Relaxed structures from a DFT study of interstitial H in amorphous In-Ga oxide (In:Ga = 1:1)

They can include metastable forms and reference structures, such as a clean host or a free molecule. Learned potentials proposed many of the starting structures, and made any amorphous part.

A periodic cell (Ga36HIn36O108, charge +1), relaxed in r2SCAN:
181
Lattice="13.2648 0 0 0 13.2648 0 0 0 13.2648" pbc="T T T"
Ga 10.254 4.769 0.002
In 3.547 6.714 0.021
In 3.86 0.224 0.062
Ga 6.949 3.173 0.321
In 3.295 3.344 0.321
O 8.084 4.668 0.293
O 1.177 3.709 0.462
O 7.585 11.792 0.506
O 8.07 1.787 0.733
Ga 7.071 6.122 0.792
In 7.513 9.635 0.799
In 12.629 2.536 0.86
O 8.123 7.63 0.931
O 11.917 8.292 0.913
O 9.602 9.834 0.91
O 5.322 3.196 1.115
O 10.513 2.979 1.171
O 2.855 1.466 1.421
O 3.316 5.159 1.417
Ga 10.443 11.445 1.353
O 4.545 12.057 1.374
In 0.64 8.439 1.524
In 4.028 10.043 1.452
In 0.806 12.163 1.56
O 10.378 5.583 1.741
O 3.854 7.986 1.653
O 1.848 10.202 1.663
Ga 6.335 12.155 1.839
O 13.1 0.757 1.915
In 10.117 7.756 1.933
O 9.912 13.041 2.113
O 12.117 11.419 2.317
In 1.375 4.772 2.431
O 6.412 5.788 2.497
O 0.669 6.681 2.54
O 6.716 10.498 2.59
In 8.442 1.205 2.725
O 12.731 3.7 2.695
O 6.526 0.438 2.754
Ga 10.581 4.006 2.808
In 4.855 4.238 2.88
Ga 2.507 1.673 3.191
In 11.572 0.229 3.286
O 2.829 3.468 3.348
O 10.512 9.495 3.333
O 1.588 12.192 3.543
O 9.115 2.966 3.605
In 4.252 7.581 3.618
O 4.171 9.904 3.623
O 0.231 9.202 3.693
O 9.029 7.398 3.808
Ga 7.285 6.675 3.854
Ga 12.074 10.34 3.921
In 2.126 10.166 3.958
O 5.927 2.979 4.297
O 6.169 8.022 4.334
O 3.571 0.85 4.424
O 4.296 5.604 4.354
In 5.594 0.898 4.581
O 1.053 1.642 4.586
O 11.441 1.758 4.636
O 10.972 4.411 4.611
In 0.397 7.132 4.57
In 6.098 10.197 4.565
O 2.443 7.914 4.653
O 8.908 0.532 4.779
In 12.865 3.37 4.806
O 1.146 5.118 4.761
Ga 9.674 9.085 4.887
O 12.371 12.118 4.852
Ga 0.718 13.065 4.901
O 7.755 5.441 5.152
Ga 9.681 2.209 5.291
In 9.895 6.02 5.293
O 11.75 7.083 5.287
O 6.165 12.273 5.278
Ga 2.894 5.148 5.443
O 8.249 10.193 5.445
Ga 6.858 3.905 5.575
O 11.397 9.844 5.732
O 2.246 10.099 6.03
In 8.145 12.301 6.007
In 2.681 1.596 6.214
O 7.967 2.667 6.379
O 9.534 7.984 6.443
Ga 2.55 8.259 6.532
O 1.657 13.04 6.486
O 2.728 3.68 6.576
O 5.863 9.449 6.607
O 3.388 6.493 6.746
O 4.699 1.515 6.843
O 12.908 3.897 6.927
O 0.811 7.699 6.939
O 5.7 4.371 7.026
In 11.689 11.459 6.965
O 10.372 2.429 7.15
In 11.658 8.071 7.102
O 9.948 5.282 7.247
In 7.752 8.795 7.156
Ga 2.151 11.434 7.223
O 12.19 0.179 7.27
O 9.779 12.381 7.353
In 5.215 6.324 7.643
Ga 11.209 4.013 7.697
O 3.904 11.704 7.722
Ga 1.272 3.759 7.787
O 7.18 6.878 7.87
Ga 4.782 10.108 7.863
O 7.104 12.331 7.925
Ga 4.987 2.989 7.983
Ga 10.618 0.812 8.087
O 3.467 8.824 8.086
O 0.516 11.249 8.092
O 1.536 1.98 8.218
Ga 8.103 2.492 8.231
In 5.295 13.234 8.172
Ga 8.62 5.811 8.454
O 11.478 9.719 8.519
Ga 0.846 6.791 8.568
O 12.293 6.81 8.643
In 0.253 0.216 8.79
O 6.381 2.075 8.864
O 1.763 5.206 8.861
O 8.253 9.816 8.897
O 8.95 1.031 8.999
O 8.317 4.096 9.176
Ga 8.483 12.455 9.177
O 3.907 3.451 9.442
O 11.394 4.177 9.502
O 9.591 6.993 9.482
Ga 9.979 9.902 9.612
O 5.274 9.977 9.635
O 4.236 0.672 9.744
O 11.674 1.013 9.716
O 4.748 6.203 9.709
In 0.085 9.993 9.729
O 1.493 7.972 9.863
O 10.047 11.723 9.912
Ga 3.286 5.104 10.05
O 1.653 0.097 10.23
In 2.492 1.948 10.226
In 3.383 9.02 10.21
Ga 6.969 10.005 10.307
In 11.372 6.097 10.374
O 1.983 10.441 10.713
O 7.396 11.777 10.68
O 12.872 11.797 10.772
In 5.511 1.778 10.895
In 11.831 2.758 10.93
O 0.747 3.015 10.883
O 7.519 5.952 10.921
Ga 8.093 4.2 11.069
O 0.06 5.98 11.189
Ga 5.849 6.894 11.21
Ga 8.785 7.382 11.161
O 7.115 8.406 11.235
O 12.569 8.778 11.247
O 9.712 9.073 11.225
Ga 1.353 12.021 11.41
In 11.091 12.838 11.385
Ga 0.698 7.631 11.558
O 6.705 3.191 11.722
O 4.294 7.966 11.68
O 9.628 3.423 11.83
O 2.716 5.047 11.801
O 9.121 0.377 11.962
O 3.632 1.988 12.049
Ga 0.741 4.479 12.042
O 10.125 6.31 12.084
Ga 7.506 12.804 12.265
O 5.851 0.365 12.401
O 11.525 1.366 12.545
O 12.088 4.139 12.605
H 5.246 9.031 12.643
In 11.17 9.45 12.642
O 5.622 6.161 12.921
Ga 9.668 1.861 13
O 11.311 11.507 12.985
O 1.653 7.733 13.061
O 1.941 12.481 13.064
O 5.56 9.755 13.234

A periodic cell (Ga36HIn36O108, charge +1), relaxed in r2SCAN:
181
Lattice="13.2648 0 0 0 13.2648 0 0 0 13.2648" pbc="T T T"
In 3.527 6.723 0.025
In 3.852 0.235 0.094
O 8.02 4.663 0.221
Ga 6.926 3.138 0.333
In 3.305 3.347 0.341
O 1.21 3.726 0.438
O 7.578 11.788 0.52
O 8.086 1.809 0.795
Ga 7.033 6.108 0.783
In 7.483 9.625 0.791
In 12.685 2.546 0.936
O 8.085 7.614 0.93
O 11.884 8.255 0.916
O 9.575 9.787 0.925
O 5.313 3.171 1.144
O 2.84 1.484 1.448
O 10.581 2.703 1.422
O 3.347 5.164 1.437
Ga 10.416 11.393 1.411
O 4.532 12.057 1.395
In 0.607 8.438 1.542
In 4.019 10.043 1.461
In 0.817 12.14 1.581
O 10.287 5.502 1.691
O 3.882 7.984 1.653
O 1.842 10.183 1.676
O 13.129 0.725 1.937
In 10.073 7.759 1.926
Ga 6.325 12.144 1.852
O 9.867 12.958 2.213
O 12.128 11.392 2.309
In 1.454 4.794 2.473
O 6.439 5.749 2.505
O 0.698 6.691 2.562
O 6.704 10.483 2.592
O 12.992 3.64 2.727
O 6.504 0.424 2.773
In 8.427 1.173 2.772
Ga 10.318 3.953 2.805
In 4.883 4.221 2.916
Ga 2.489 1.697 3.218
In 11.569 0.261 3.265
O 10.494 9.527 3.34
O 2.89 3.474 3.419
In 4.256 7.583 3.624
O 4.17 9.898 3.632
O 1.583 12.162 3.57
O 8.93 2.988 3.705
O 0.214 9.198 3.712
O 9.041 7.386 3.798
Ga 7.291 6.664 3.857
Ga 12.07 10.357 3.931
In 2.122 10.146 3.976
O 5.913 2.961 4.348
O 6.182 8.019 4.326
O 3.546 0.831 4.438
O 4.326 5.618 4.375
O 10.968 4.468 4.467
In 5.569 0.879 4.599
O 1.036 1.637 4.612
O 11.355 1.801 4.603
In 0.404 7.131 4.59
In 6.093 10.186 4.573
O 2.453 7.932 4.664
O 8.836 0.534 4.833
In 12.825 3.385 4.78
O 1.176 5.146 4.809
O 12.348 12.142 4.849
Ga 9.666 9.098 4.892
Ga 0.714 13.057 4.909
O 7.759 5.447 5.171
In 9.908 6.019 5.307
O 11.757 7.076 5.314
O 6.138 12.251 5.298
Ga 9.617 2.183 5.351
Ga 2.922 5.149 5.46
O 8.238 10.189 5.465
Ga 6.87 3.9 5.593
O 11.388 9.859 5.742
O 2.229 10.109 6.049
In 8.109 12.285 6.048
In 2.663 1.602 6.218
O 9.532 7.985 6.438
O 7.961 2.684 6.453
Ga 2.558 8.271 6.542
O 1.626 13.05 6.519
O 2.756 3.686 6.606
O 5.858 9.428 6.621
O 3.394 6.506 6.761
O 4.675 1.513 6.861
O 12.889 3.903 6.913
O 0.814 7.727 6.944
O 5.705 4.377 7.045
In 11.666 11.478 6.972
In 11.658 8.1 7.103
O 10.38 2.423 7.168
In 7.754 8.787 7.176
Ga 2.131 11.438 7.244
O 12.154 0.195 7.271
O 9.935 5.254 7.256
O 9.75 12.387 7.385
In 5.222 6.335 7.647
Ga 11.207 3.999 7.728
O 3.889 11.709 7.725
Ga 1.262 3.781 7.77
O 7.187 6.871 7.887
Ga 4.778 10.118 7.866
Ga 4.951 3.003 7.982
O 7.076 12.343 7.959
Ga 10.598 0.818 8.127
O 3.461 8.839 8.1
O 0.493 11.274 8.121
O 1.522 2.005 8.225
In 5.262 13.242 8.198
Ga 8.065 2.511 8.306
Ga 8.613 5.788 8.477
O 11.463 9.738 8.529
Ga 0.855 6.814 8.562
O 12.3 6.82 8.624
In 0.253 0.26 8.755
O 6.337 2.08 8.886
O 1.749 5.22 8.86
O 8.24 9.843 8.905
O 8.932 1.047 9.039
Ga 8.466 12.474 9.2
O 8.325 4.099 9.261
O 3.887 3.458 9.458
O 11.39 4.185 9.534
O 9.58 7.009 9.466
Ga 9.968 9.941 9.62
O 5.261 10.014 9.643
O 11.674 1.022 9.737
O 4.745 6.218 9.711
O 4.192 0.657 9.776
In 0.066 10.011 9.754
O 1.487 7.974 9.882
O 10.04 11.756 9.937
Ga 3.279 5.123 10.045
In 2.469 1.963 10.246
In 3.372 9.046 10.218
O 1.569 0.141 10.27
In 11.37 6.139 10.34
Ga 6.952 10.041 10.318
O 1.975 10.471 10.7
O 7.393 11.806 10.708
In 5.486 1.768 10.908
O 0.729 3.05 10.887
O 7.511 5.983 10.937
O 12.846 11.754 10.868
In 11.836 2.766 10.969
Ga 8.765 7.42 11.135
Ga 8.083 4.236 11.181
O 0.024 5.978 11.224
Ga 5.831 6.916 11.212
O 7.097 8.434 11.233
O 12.543 8.757 11.246
O 9.697 9.097 11.223
Ga 1.337 12.036 11.432
In 11.089 12.852 11.427
Ga 0.686 7.627 11.569
O 6.708 3.154 11.733
O 4.279 7.988 11.685
O 2.709 5.09 11.794
O 9.656 3.451 11.927
O 9.135 0.41 12.025
O 3.62 1.992 12.066
Ga 0.759 4.499 12.056
O 10.136 6.372 12.057
Ga 7.517 12.831 12.299
O 5.854 0.385 12.439
O 11.555 1.384 12.575
H 5.215 9.05 12.637
In 11.157 9.451 12.647
O 12.072 4.14 12.701
O 5.588 6.163 12.912
O 11.227 11.499 13.018
Ga 9.713 1.865 13.099
O 1.632 7.742 13.077
O 1.952 12.472 13.083
Ga 10.321 4.862 13.188
O 5.538 9.775 13.225

A periodic cell (Ga36HIn36O108, charge +1), relaxed in HSE06:
181
Lattice="13.2648 0 0 0 13.2648 0 0 0 13.2648" pbc="T T T"
In 3.516 6.729 0.02
O 5.546 9.731 0.016
In 3.844 0.221 0.095
O 7.973 4.677 0.204
Ga 6.918 3.14 0.345
In 3.292 3.313 0.385
O 1.21 3.717 0.417
O 7.558 11.777 0.519
O 8.103 1.838 0.82
Ga 7.02 6.123 0.793
In 7.488 9.628 0.84
In 12.697 2.55 0.935
O 11.867 8.256 0.924
O 9.574 9.793 0.94
O 8.078 7.624 0.973
O 5.309 3.173 1.16
O 10.608 2.696 1.425
O 3.336 5.158 1.406
Ga 10.429 11.398 1.401
O 4.529 12.033 1.374
O 2.845 1.455 1.46
In 0.596 8.426 1.539
In 3.999 10.027 1.469
In 0.825 12.127 1.587
O 10.269 5.492 1.662
O 3.849 7.975 1.666
O 1.831 10.167 1.677
Ga 6.31 12.137 1.849
O 13.116 0.703 1.905
In 10.066 7.759 1.938
O 9.88 12.946 2.236
O 12.135 11.375 2.292
In 1.47 4.81 2.472
O 6.444 5.743 2.516
O 0.689 6.692 2.567
O 6.715 10.499 2.617
O 13.061 3.61 2.725
O 6.508 0.416 2.766
In 8.431 1.149 2.774
Ga 10.283 3.947 2.783
In 4.893 4.219 2.926
Ga 2.492 1.702 3.227
In 11.587 0.266 3.253
O 2.904 3.473 3.371
O 10.508 9.5 3.356
In 4.251 7.582 3.624
O 4.168 9.895 3.629
O 1.594 12.142 3.563
O 8.935 2.962 3.703
O 0.221 9.198 3.719
O 9.047 7.37 3.808
Ga 7.292 6.658 3.869
Ga 12.076 10.355 3.923
In 2.125 10.133 3.981
O 6.175 8.015 4.316
O 3.557 0.855 4.45
O 5.914 2.951 4.365
O 10.98 4.491 4.41
O 4.306 5.618 4.353
In 5.572 0.868 4.581
O 1.043 1.624 4.599
O 11.35 1.798 4.584
In 0.409 7.132 4.59
In 6.09 10.18 4.578
O 2.458 7.933 4.673
O 8.807 0.529 4.842
In 12.811 3.381 4.756
O 1.19 5.162 4.797
O 12.358 12.151 4.825
Ga 9.674 9.102 4.904
Ga 0.734 13.046 4.897
O 7.768 5.431 5.167
Ga 9.612 2.157 5.349
In 9.929 6.016 5.301
O 11.775 7.073 5.34
O 6.146 12.25 5.282
Ga 2.922 5.168 5.468
O 8.244 10.186 5.473
Ga 6.878 3.889 5.605
O 11.398 9.872 5.746
O 2.246 10.11 6.048
In 8.098 12.278 6.056
In 2.66 1.601 6.225
O 9.543 7.99 6.441
O 7.974 2.693 6.476
Ga 2.562 8.272 6.549
O 1.641 13.044 6.5
O 2.733 3.684 6.583
O 5.879 9.448 6.629
O 3.431 6.516 6.755
O 4.653 1.509 6.896
O 12.885 3.893 6.884
O 0.826 7.725 6.951
In 11.659 11.481 6.969
O 10.403 2.399 7.143
O 5.703 4.36 7.055
In 11.664 8.115 7.106
O 9.939 5.232 7.239
In 7.761 8.779 7.176
Ga 2.136 11.44 7.241
O 12.158 0.167 7.299
O 9.747 12.389 7.376
Ga 11.209 3.975 7.709
In 5.234 6.304 7.666
O 3.894 11.706 7.729
Ga 1.255 3.779 7.754
O 7.193 6.857 7.86
Ga 4.778 10.114 7.865
Ga 4.95 2.991 8.003
O 7.068 12.377 7.962
Ga 10.597 0.812 8.127
O 3.458 8.848 8.107
O 0.511 11.281 8.13
O 1.512 2.006 8.221
In 5.244 13.241 8.214
Ga 8.048 2.515 8.328
Ga 8.613 5.767 8.455
O 11.467 9.758 8.53
Ga 0.851 6.831 8.571
O 12.299 6.861 8.638
In 0.246 0.258 8.78
O 1.737 5.228 8.835
O 6.33 2.085 8.913
O 8.244 9.839 8.897
O 8.935 1.053 9.034
Ga 8.457 12.49 9.201
O 8.32 4.102 9.276
O 3.864 3.471 9.449
O 9.574 6.978 9.449
O 11.402 4.166 9.514
O 5.258 10.024 9.64
Ga 9.967 9.961 9.616
O 11.672 1.031 9.734
O 4.743 6.216 9.712
O 4.198 0.675 9.788
In 0.061 10.048 9.769
O 1.49 7.976 9.893
O 10.027 11.771 9.939
Ga 3.261 5.137 10.031
In 2.473 1.976 10.246
In 3.363 9.064 10.218
O 1.578 0.161 10.274
In 11.361 6.11 10.31
Ga 6.951 10.044 10.302
O 1.975 10.489 10.697
O 7.394 11.805 10.705
In 5.479 1.765 10.933
O 0.737 3.063 10.872
O 7.495 5.992 10.944
O 12.851 11.804 10.856
In 11.862 2.764 10.962
Ga 8.763 7.415 11.101
Ga 8.066 4.254 11.213
O 13.259 5.991 11.231
Ga 5.823 6.936 11.217
O 7.101 8.439 11.207
O 9.722 9.076 11.197
O 12.583 8.826 11.285
Ga 1.343 12.054 11.429
In 11.077 12.862 11.431
Ga 0.676 7.633 11.567
O 6.71 3.135 11.744
O 4.267 8.004 11.676
O 2.682 5.13 11.766
O 9.648 3.473 11.947
O 9.127 0.412 12.049
Ga 0.774 4.511 12.04
O 10.14 6.364 12.023
O 3.614 1.994 12.081
Ga 7.512 12.82 12.301
O 5.845 0.369 12.439
O 11.546 1.395 12.557
O 12.083 4.13 12.687
H 5.229 9.034 12.668
In 11.14 9.438 12.652
O 5.58 6.215 12.924
O 11.2 11.485 12.993
Ga 9.715 1.885 13.098
O 1.613 7.726 13.083
O 1.951 12.462 13.087
Ga 10.359 4.876 13.162

A periodic cell (Ga36HIn36O108, charge -1), relaxed in r2SCAN:
181
Lattice="13.2648 0 0 0 13.2648 0 0 0 13.2648" pbc="T T T"
Ga 10.204 4.816 0.013
In 3.564 6.896 0.011
In 4.027 0.182 0.122
In 3.32 3.582 0.241
Ga 6.926 3.217 0.308
O 8.053 4.714 0.308
O 1.185 3.721 0.426
In 3.899 10.272 0.737
O 7.706 11.905 0.692
O 8.044 1.861 0.778
Ga 7.022 6.166 0.783
In 12.591 2.574 0.899
O 11.883 8.3 0.914
In 7.474 9.691 0.878
O 8.059 7.669 0.964
O 9.572 9.832 0.972
O 5.281 3.23 1.086
O 10.467 3.047 1.205
O 2.395 0.648 1.413
O 3.302 5.372 1.402
Ga 10.361 11.502 1.353
O 4.054 8.302 1.485
In 0.593 8.557 1.513
O 1.845 10.313 1.629
O 4.677 12.038 1.561
In 0.824 12.348 1.567
O 10.335 5.633 1.754
O 12.971 0.852 2.04
In 10.068 7.791 1.961
Ga 6.423 12.115 2.047
O 9.885 13.147 2.068
In 1.372 4.807 2.378
O 12.003 11.483 2.376
O 6.371 5.789 2.493
O 0.701 6.745 2.473
O 2.838 3.208 2.666
O 12.719 3.774 2.683
O 6.526 0.494 2.825
In 8.422 1.262 2.757
Ga 10.555 4.06 2.828
O 6.909 10.481 2.758
In 4.825 4.227 2.875
Ga 2.391 1.46 3.061
In 11.466 0.236 3.369
O 10.527 9.426 3.379
In 4.222 7.694 3.487
O 0.258 9.262 3.648
O 1.511 12.25 3.584
O 9.122 2.983 3.684
O 8.982 7.389 3.837
O 4.203 9.856 3.816
In 2.203 10.266 3.849
Ga 7.249 6.647 3.876
Ga 12.065 10.357 3.921
O 4.135 5.612 4.239
O 5.884 3.002 4.311
O 3.557 0.966 4.387
O 6.103 7.939 4.403
In 0.402 7.162 4.499
In 5.562 0.905 4.63
O 1.044 1.678 4.575
O 10.999 4.474 4.595
O 2.43 7.858 4.63
O 11.444 1.782 4.737
O 1.18 5.072 4.651
In 6.087 10.124 4.665
O 8.971 0.483 4.772
In 12.861 3.395 4.793
Ga 9.649 9.084 4.917
O 12.32 12.161 4.913
Ga 0.651 13.105 4.949
O 7.754 5.401 5.152
In 9.896 6.041 5.316
O 11.785 7.078 5.277
O 6.172 12.272 5.272
Ga 9.669 2.16 5.359
Ga 2.856 5.258 5.5
O 8.233 10.169 5.496
Ga 6.857 3.878 5.593
O 11.419 9.854 5.735
O 2.104 10.12 5.946
In 8.126 12.289 6.041
In 2.643 1.62 6.2
O 7.905 2.58 6.39
O 9.568 7.97 6.461
Ga 2.535 8.335 6.481
O 1.684 13.049 6.452
O 2.661 3.713 6.566
O 3.402 6.553 6.769
O 5.895 9.385 6.752
O 4.657 1.546 6.853
O 12.885 3.863 6.949
O 0.824 7.68 6.91
O 5.671 4.386 7.011
In 11.7 11.477 6.974
In 11.7 8.099 7.079
O 9.929 5.214 7.234
Ga 2.147 11.427 7.176
O 10.29 2.372 7.255
In 7.825 8.829 7.295
O 9.791 12.362 7.293
O 12.199 0.153 7.473
In 5.259 6.378 7.597
Ga 11.186 3.955 7.737
O 3.906 11.72 7.662
Ga 1.237 3.688 7.845
O 7.229 6.855 7.841
O 6.986 12.303 7.936
Ga 4.962 3.022 7.999
O 3.416 8.943 8.047
Ga 4.831 10.16 7.967
O 0.554 11.253 8.109
In 5.226 0.008 8.208
Ga 10.537 0.712 8.194
O 1.544 1.924 8.295
Ga 8.094 2.388 8.255
Ga 8.623 5.756 8.452
Ga 0.841 6.772 8.532
O 11.458 9.724 8.522
O 12.287 6.806 8.617
O 8.36 10.094 8.777
O 6.329 2.078 8.882
O 1.739 5.18 8.855
O 8.827 0.87 9.011
In 0.176 0.081 9.091
O 8.315 4.029 9.162
Ga 8.319 12.167 9.233
O 9.572 6.992 9.442
O 3.882 3.436 9.471
O 11.369 4.222 9.532
O 4.767 6.147 9.642
Ga 9.951 9.933 9.638
In 13.221 10.045 9.743
O 4.184 0.661 9.818
O 11.57 1.067 9.815
O 5.075 10.142 9.797
O 1.485 7.889 9.852
Ga 3.273 5.117 10.027
O 10.011 11.757 9.955
In 3.26 9.054 10.174
In 2.464 1.944 10.311
In 11.363 6.17 10.379
O 1.568 0.148 10.595
O 12.806 11.876 10.676
O 1.764 10.326 10.752
In 5.485 1.789 10.922
O 0.698 3.057 10.863
O 7.501 5.92 10.878
O 7.32 11.71 10.867
In 11.769 2.804 10.98
Ga 8.087 4.189 11.045
O 7.032 8.347 10.999
Ga 8.713 7.396 11.089
Ga 6.372 10.099 11.106
O 0.027 6.02 11.247
Ga 5.801 6.896 11.154
O 12.474 8.739 11.225
O 9.655 9.055 11.224
In 11.049 12.868 11.423
Ga 0.68 7.684 11.548
O 4.193 7.905 11.548
Ga 1.508 11.913 11.646
O 6.674 3.228 11.716
O 2.709 5.042 11.785
O 9.603 3.433 11.858
O 9.117 0.421 12.028
Ga 0.701 4.499 12.035
O 10.073 6.329 12.065
O 3.629 2.016 12.175
Ga 7.54 12.821 12.389
O 5.936 0.465 12.467
O 11.512 1.404 12.615
O 12.058 4.174 12.649
O 3.116 11.746 12.606
In 11.092 9.435 12.654
O 5.595 6.179 12.884
O 5.821 10.041 12.888
O 1.64 7.882 13.047
O 11.173 11.489 12.966
H 0.513 12.127 13.019
Ga 9.659 1.885 13.069

A periodic cell (Ga36HIn36O108, charge -1), relaxed in HSE06:
181
Lattice="13.2648 0 0 0 13.2648 0 0 0 13.2648" pbc="T T T"
In 3.567 6.927 0.014
In 4.019 0.184 0.121
In 3.332 3.596 0.227
Ga 6.93 3.207 0.307
O 8.025 4.716 0.279
O 1.213 3.725 0.388
In 3.89 10.273 0.747
O 7.68 11.904 0.699
O 8.07 1.886 0.82
Ga 7.019 6.165 0.791
In 12.624 2.6 0.942
O 11.859 8.297 0.915
In 7.465 9.693 0.9
O 8.04 7.678 0.999
O 9.56 9.827 0.972
O 5.288 3.249 1.075
O 10.511 2.957 1.312
O 2.414 0.643 1.436
O 3.315 5.383 1.364
Ga 10.374 11.479 1.368
O 4.054 8.314 1.495
In 0.578 8.548 1.507
O 4.663 12.033 1.545
O 1.841 10.288 1.627
In 0.866 12.337 1.564
O 10.251 5.608 1.7
O 12.978 0.814 1.995
In 10.045 7.795 1.957
Ga 6.398 12.108 2.045
O 9.87 13.087 2.144
In 1.452 4.834 2.382
O 12.012 11.463 2.372
O 6.411 5.757 2.507
O 0.732 6.758 2.474
O 2.904 3.217 2.646
O 12.986 3.713 2.686
O 6.503 0.481 2.828
In 8.408 1.204 2.776
Ga 10.254 4.045 2.803
O 6.889 10.485 2.763
In 4.86 4.212 2.88
Ga 2.401 1.498 3.061
In 11.508 0.241 3.335
O 10.534 9.407 3.384
In 4.226 7.705 3.494
O 0.256 9.253 3.65
O 1.52 12.196 3.577
O 8.957 2.979 3.727
O 9 7.37 3.841
O 4.203 9.853 3.834
Ga 7.259 6.642 3.89
In 2.201 10.229 3.863
Ga 12.07 10.353 3.912
O 4.122 5.619 4.192
O 5.864 2.989 4.346
O 3.551 0.979 4.393
O 10.985 4.528 4.419
O 6.111 7.942 4.382
In 0.419 7.155 4.491
In 5.548 0.888 4.627
O 1.038 1.657 4.556
O 2.437 7.88 4.636
O 11.358 1.819 4.652
In 12.817 3.404 4.723
O 1.202 5.116 4.671
In 6.082 10.123 4.669
O 8.874 0.486 4.809
Ga 9.654 9.089 4.921
O 12.332 12.188 4.897
Ga 0.691 13.085 4.926
O 7.767 5.398 5.162
In 9.938 6.047 5.311
O 11.823 7.066 5.316
O 6.162 12.267 5.283
Ga 9.61 2.121 5.379
Ga 2.875 5.268 5.489
O 8.238 10.165 5.496
Ga 6.869 3.872 5.595
O 11.429 9.873 5.73
O 2.128 10.123 5.964
In 8.101 12.268 6.074
In 2.634 1.624 6.194
O 7.91 2.603 6.436
O 1.699 13.048 6.44
O 2.664 3.709 6.539
O 9.587 7.977 6.459
Ga 2.55 8.335 6.49
O 3.449 6.556 6.743
O 5.924 9.418 6.76
O 4.634 1.53 6.876
O 12.869 3.845 6.889
O 0.846 7.699 6.934
O 5.675 4.37 7.021
In 11.697 11.501 6.95
In 11.722 8.127 7.078
O 10.307 2.338 7.236
O 9.944 5.177 7.204
Ga 2.145 11.434 7.185
In 7.836 8.818 7.292
O 9.791 12.368 7.28
O 12.187 0.146 7.503
In 5.269 6.344 7.621
Ga 11.192 3.91 7.723
O 3.901 11.704 7.693
Ga 1.227 3.697 7.793
O 7.236 6.843 7.821
Ga 4.95 3.009 8
Ga 4.836 10.148 7.977
O 6.972 12.329 7.962
O 3.445 8.913 8.056
O 0.554 11.274 8.115
In 5.196 0 8.221
Ga 10.522 0.702 8.21
O 1.53 1.946 8.285
Ga 8.064 2.389 8.293
Ga 8.63 5.728 8.412
Ga 0.85 6.79 8.542
O 11.47 9.75 8.517
O 12.298 6.852 8.627
O 1.727 5.181 8.821
O 8.374 10.099 8.754
O 6.31 2.084 8.904
O 8.815 0.872 9.02
In 0.156 0.088 9.111
O 8.33 4.031 9.185
Ga 8.297 12.177 9.26
O 9.567 6.953 9.412
O 3.863 3.443 9.456
O 11.389 4.193 9.516
O 4.762 6.147 9.65
Ga 9.958 9.962 9.622
O 4.178 0.678 9.823
O 11.556 1.073 9.832
O 5.074 10.137 9.807
In 13.209 10.093 9.755
O 1.521 7.848 9.888
Ga 3.257 5.123 10.005
O 9.993 11.777 9.968
In 3.257 9.054 10.172
In 2.454 1.957 10.299
In 11.358 6.14 10.33
O 1.56 0.166 10.591
O 1.779 10.359 10.701
O 12.796 11.906 10.687
In 5.471 1.791 10.935
O 0.69 3.064 10.858
O 7.493 5.932 10.891
O 7.314 11.708 10.887
In 11.792 2.8 10.996
Ga 8.714 7.399 11.041
O 7.039 8.356 10.993
Ga 8.085 4.209 11.077
Ga 6.36 10.098 11.123
Ga 5.8 6.91 11.165
O 9.694 9.035 11.182
O 13.252 6.019 11.267
O 12.52 8.802 11.254
In 11.035 12.883 11.444
O 4.192 7.918 11.546
Ga 0.67 7.675 11.55
Ga 1.526 11.924 11.634
O 6.697 3.197 11.715
O 2.699 5.046 11.753
O 9.61 3.459 11.897
Ga 0.724 4.507 12.023
O 10.087 6.337 12.012
O 9.116 0.433 12.07
O 3.626 2.021 12.172
Ga 7.536 12.828 12.403
O 5.928 0.47 12.472
O 11.512 1.426 12.624
In 11.083 9.431 12.649
O 3.114 11.75 12.613
O 12.047 4.168 12.68
O 5.594 6.218 12.896
O 5.823 10.028 12.904
O 1.629 7.871 13.05
O 11.144 11.479 12.962
H 0.522 12.104 13.022
Ga 9.677 1.903 13.1
Ga 10.254 4.859 13.216
